Relaxed surfaces of Zn3P5Be4Cu (Imm2)

Miller indices refer to the conventional cell with roughly a = 3.7 Å, b = 3.7 Å, c = 28.0 Å. A slab's termination, or an adsorbate's site, needn't be the most stable one. Unless it was free, the lattice is the bulk crystal's, which may come from another functional.

A (105) slab (16 Be, 4 Cu, 20 P and 12 Zn atoms), relaxed in r2SCAN with the first 26 atoms held:
52
Lattice="3.781 0 0 -1.8905 16.7249 0 0 0 25.0774" pbc="T T F"
Be 1.89 1.665 10.2
Zn 1.89 8.42 10.243
Be 0 11.646 10.163
Zn 0 5.148 10.292
P 0 2.621 10.839
P 1.89 12.76 10.909
P 1.89 6.196 10.994
P 0 16.308 11.045
P 0 9.691 11.094
Be 0 0.52 11.673
Cu 1.89 3.836 11.653
Zn 0 13.973 11.722
Be 1.89 10.777 11.821
Zn 1.89 6.349 13.336
Be 0 9.574 13.256
Be 0 16.319 13.293
Zn 0 3.076 13.385
P 0 0.549 13.932
P 1.89 10.689 14.002
P 1.89 4.125 14.087
P 0 14.236 14.138
P 0 7.62 14.187
Cu 1.89 1.765 14.746
Zn 0 11.902 14.815
Be 1.89 15.174 14.766
Be 1.89 8.706 14.914
Zn 0 7.087 7.445
Be 1.89 3.653 7.533
P 0 4.678 7.545
Be 0 13.818 7.468
Zn 1.89 10.442 7.612
P 1.89 14.781 7.68
P 1.89 8.226 7.788
P 0 11.772 7.936
P 1.89 1.614 7.97
Be 0 2.465 8.647
Zn 0 16.075 8.634
Cu 1.89 5.739 8.661
Be 1.89 12.917 8.789
Be 0 7.417 16.295
Be 0 14.349 16.315
Zn 0 1.362 16.505
Zn 1.89 4.124 16.477
P 1.89 8.604 17.149
P 1.89 15.232 17.052
Zn 0 9.952 17.317
P 0 12.217 17.267
Cu 0 16.496 17.268
P 0 5.573 17.379
Be 1.89 13.159 17.418
P 1.89 2.037 17.528
Be 1.89 6.519 17.601

A (010) slab (24 Be, 6 Cu, 30 P and 18 Zn atoms), relaxed in r2SCAN:
78
Lattice="3.7225 0 0 0 27.7934 0 0 0 23.5924" pbc="T T F"
P 0 15.459 6.636
P 0 20.56 6.908
P 0 26.272 6.913
P 0 4.771 7.001
P 0 9.914 7.068
Zn 1.861 3.233 7.193
Cu 1.861 16.73 7.251
Be 1.861 19.541 7.316
Be 1.861 25.474 7.309
Be 1.861 5.746 7.51
Be 1.861 10.727 7.517
Zn 1.861 14.226 7.487
Zn 1.861 21.969 7.529
Zn 0 0.017 8.669
P 1.861 1.539 8.678
Be 0 11.373 8.697
Be 0 24.942 8.668
P 1.861 23.807 8.84
Zn 0 16.22 8.873
Cu 0 3.108 9.025
Zn 0 8.62 8.993
P 1.861 12.43 8.982
P 1.861 18.258 8.965
Be 0 19.537 8.952
Be 0 5.733 9.107
P 1.861 6.998 9.172
P 0 26.301 10.664
Zn 1.861 2.643 10.758
Cu 1.861 16.843 10.842
Be 1.861 19.542 10.798
P 0 20.794 10.75
Zn 1.861 22.416 10.835
Be 1.861 25.208 10.82
P 0 4.486 10.918
P 0 15.255 10.939
Be 1.861 5.764 10.982
P 0 10.015 10.954
Zn 1.861 13.805 11.011
Be 1.861 11.128 11.052
Be 0 25.024 12.54
Be 0 19.661 12.611
P 1.861 23.911 12.638
Zn 0 27.702 12.581
P 1.861 1.359 12.653
P 1.861 18.383 12.674
Cu 0 2.946 12.751
Be 0 5.645 12.794
P 1.861 6.897 12.842
Zn 0 8.52 12.758
Be 0 11.311 12.772
Zn 0 16.54 12.834
P 1.861 12.405 12.928
P 0 20.894 14.421
Be 1.861 19.63 14.485
P 0 4.361 14.627
Be 1.861 5.64 14.641
Cu 1.861 17.005 14.567
Zn 1.861 22.517 14.6
P 0 26.327 14.61
Zn 1.861 2.323 14.719
P 0 9.911 14.753
Be 1.861 11.046 14.924
Zn 1.861 13.914 14.923
P 0 15.436 14.915
Be 1.861 25.269 14.895
Zn 0 0.329 16.105
Zn 0 8.072 16.063
Be 0 19.642 16.082
Be 0 24.624 16.075
Cu 0 2.833 16.342
Be 0 5.645 16.276
Be 0 11.577 16.284
Zn 0 17.13 16.4
P 1.861 23.81 16.524
P 1.861 18.668 16.591
P 1.861 6.663 16.684
P 1.861 12.375 16.68
P 1.861 1.563 16.956

A (015) slab (16 Be, 4 Cu, 20 P and 12 Zn atoms), relaxed in r2SCAN with the first 26 atoms held:
52
Lattice="3.7225 0 0 1.8612 16.8068 0 0 0 25.269" pbc="T T F"
Be 3.722 1.805 10.216
Cu 3.722 15.279 10.196
Zn 1.861 5.093 10.266
Be 3.722 8.306 10.366
P 1.861 0.745 10.937
P 1.861 7.364 11.008
P 3.722 3.801 11.145
P 1.861 13.961 11.093
P 3.722 10.451 11.194
Be 1.861 9.536 11.816
Be 1.861 2.759 11.853
Zn 3.722 12.778 11.897
Zn 1.861 16.068 11.946
Cu 1.861 0.599 13.323
Be 3.722 3.932 13.342
Zn 1.861 7.22 13.392
Be 3.722 10.433 13.493
P 1.861 2.871 14.063
P 1.861 9.49 14.134
P 1.861 16.087 14.219
P 3.722 5.927 14.271
P 3.722 12.577 14.321
Be 1.861 11.662 14.943
Be 1.861 4.885 14.98
Zn 3.722 14.905 15.024
Zn 3.722 1.387 15.073
P 1.861 11.737 7.344
Cu 3.722 13.113 7.36
Be 1.861 16.369 7.56
Be 3.722 6.312 7.726
P 3.722 15.39 7.731
Zn 1.861 3.074 7.772
P 1.861 5.317 7.847
P 3.722 1.657 8.003
P 3.722 8.384 8.114
Zn 3.722 10.753 8.553
Be 1.861 0.485 8.767
Be 1.861 7.63 8.807
Zn 1.861 13.389 8.939
Cu 1.861 2.52 16.361
Be 3.722 6.173 16.387
Zn 1.861 9.373 16.506
Be 3.722 12.352 16.485
P 1.861 4.994 17.257
P 1.861 11.578 17.255
P 3.722 8.016 17.497
P 3.722 14.626 17.478
Zn 1.861 0.068 17.554
P 3.722 1.49 17.578
Be 1.861 13.659 17.623
Be 1.861 7.085 17.709
Zn 3.722 3.735 17.819

A (1 1 10) slab (24 Be, 6 Cu, 30 P and 18 Zn atoms), relaxed in r2SCAN with the first 26 atoms held:
78
Lattice="5.3059 0 0 -0.2068 19.2101 0 0 0 24.0506" pbc="T T F"
P 4.041 14.096 10.908
Be 0.165 4.617 11.028
P 4.124 6.503 10.995
Zn 2.777 8.475 11.043
Be 2.736 12.253 10.982
Cu 2.694 16.069 10.958
Zn 0.207 0.879 11.127
Be 0.083 12.348 11.074
P 4 18.139 11.1
P 4.166 2.901 11.224
Be 2.818 4.762 11.167
P 4.083 10.521 11.163
Zn 0.041 16.31 11.188
P 1.43 12.264 12.827
Be 2.86 2.785 12.947
P 1.513 4.671 12.914
Be 0.124 10.421 12.901
Cu 0.083 14.238 12.877
Zn 0.165 6.643 12.962
Be 2.777 10.517 12.992
P 1.389 16.307 13.018
Zn 2.694 18.257 13.046
P 1.554 1.069 13.143
Be 0.207 2.931 13.086
P 1.471 8.689 13.082
Zn 2.736 14.478 13.107
P 3.885 2.716 6.705
P 3.83 17.625 6.898
P 4.116 9.982 6.979
P 3.973 14.146 7.333
Cu 3.344 0.561 7.367
P 4.118 6.566 7.387
Zn 0.304 1.539 7.535
Be 2.806 15.909 7.524
Be 5.026 16.014 7.539
Be -0.089 8.328 7.618
Zn 5.054 4.397 7.669
Be 2.973 8.354 7.664
Zn 3.222 11.939 7.705
Cu 0.18 18.144 8.435
Zn 3.02 2.715 8.988
Zn 0.034 10.337 9.033
P 1.279 15.944 9.014
Be 2.748 6.413 9.09
P 1.441 8.325 9.109
Be 0.055 14.078 9.056
Be 2.677 14.2 9.138
Zn 2.815 18.079 9.143
P 1.612 0.773 9.173
Be 0.12 6.562 9.247
P 1.391 12.323 9.228
P 1.475 4.695 9.284
P 4.137 10.482 14.749
Be 2.809 8.651 14.817
Be 0.288 0.967 14.899
P 4.198 2.893 14.853
Be 0.2 8.736 14.906
Cu 2.625 12.463 14.873
Be 2.921 1.137 15.026
Zn 2.776 4.81 14.976
P 4.17 6.918 14.981
P 4.023 18.473 15.021
P 4.018 14.489 15.058
Zn 0.127 16.412 15.055
Zn 0.128 12.737 15.27
Zn 0.718 3.163 16.366
Be 0.394 6.78 16.429
Be 2.645 6.817 16.464
Cu 0.272 10.613 16.533
Be 0.218 18.433 16.542
Be 2.508 18.395 16.47
Zn 2.168 14.695 16.557
P 1.528 8.643 16.717
P 1.558 1.005 16.769
Zn 2.876 10.684 16.788
P 1.566 5.18 17.07
P 1.336 16.779 17.131
P 1.508 12.463 17.198

A (013) slab (24 Be, 6 Cu, 30 P and 18 Zn atoms), relaxed in r2SCAN with the first 30 atoms held:
78
Lattice="7.445 0 0 1.8612 15.0095 0 0 0 25.0711" pbc="T T F"
Zn 3.722 13.569 10.571
Zn 7.445 13.569 10.571
Zn 1.861 7.515 11
Zn 5.584 7.515 11
P 1.861 12.122 11.161
P 5.584 12.122 11.161
Be 3.722 1.681 11.339
Be 7.445 1.681 11.339
Be 3.722 10.955 11.637
Be 7.445 10.955 11.637
P 1.861 0.626 11.769
P 5.584 0.626 11.769
P 3.722 3.606 12.595
P 7.445 3.606 12.595
Cu 3.722 8.537 12.625
Cu 7.445 8.537 12.625
Be 1.861 2.582 13.013
Be 5.584 2.582 13.013
P 1.861 7.06 13.227
P 5.584 7.06 13.227
Be 1.861 11.792 13.338
Be 5.584 11.792 13.338
Zn 3.722 5.736 13.767
Zn 7.445 5.736 13.767
P 3.722 10.605 13.822
P 7.445 10.605 13.822
Zn 3.722 14.998 14.071
Zn 7.445 14.998 14.071
Zn 1.861 8.943 14.5
Zn 5.584 8.943 14.5
P 5.57 10.44 7.531
P 1.847 10.653 7.667
Zn 5.452 8.155 7.768
Zn 1.872 12.908 7.877
Be 3.745 0.286 8.229
Be 3.697 10.016 8.348
Be 7.442 9.985 8.333
P 3.695 14.382 8.321
P 7.516 14.398 8.324
Be 7.472 0.52 8.386
P 5.543 6.068 8.653
Zn 3.764 4.523 9.034
P 3.728 2.231 9.16
P 7.426 2.432 9.216
P 1.833 5.86 9.213
Cu 7.407 7.054 9.314
Cu 3.692 7.131 9.393
Be 1.806 1.306 9.528
Be 5.641 1.304 9.57
Be 1.85 10.381 9.848
Be 5.574 10.374 9.797
Zn 0.583 4.36 10.396
P 3.706 9.213 10.38
P 7.454 9.159 10.355
P 1.863 13.637 14.641
Be 3.747 3.121 14.711
Be 7.488 3.213 14.735
P 5.584 13.516 14.698
Be 3.711 12.395 15.214
Be 7.456 12.396 15.214
P 5.638 2.053 15.324
P 1.874 2.064 15.36
Zn 7.477 0.769 15.972
Be 5.604 4.032 16.142
P 3.742 4.972 16.111
Be 1.858 4.073 16.156
P 7.44 5.011 16.154
Cu 4.181 10.29 16.164
Cu 6.989 10.281 16.16
Zn 3.835 7.257 16.557
Zn 7.356 7.298 16.576
Be 5.585 12.542 16.674
Be 1.862 12.999 16.651
P 1.882 8.43 16.809
P 5.579 8.673 17.005
P 3.633 12.183 17.437
P 7.539 12.169 17.433
Zn 1.871 10.563 17.553
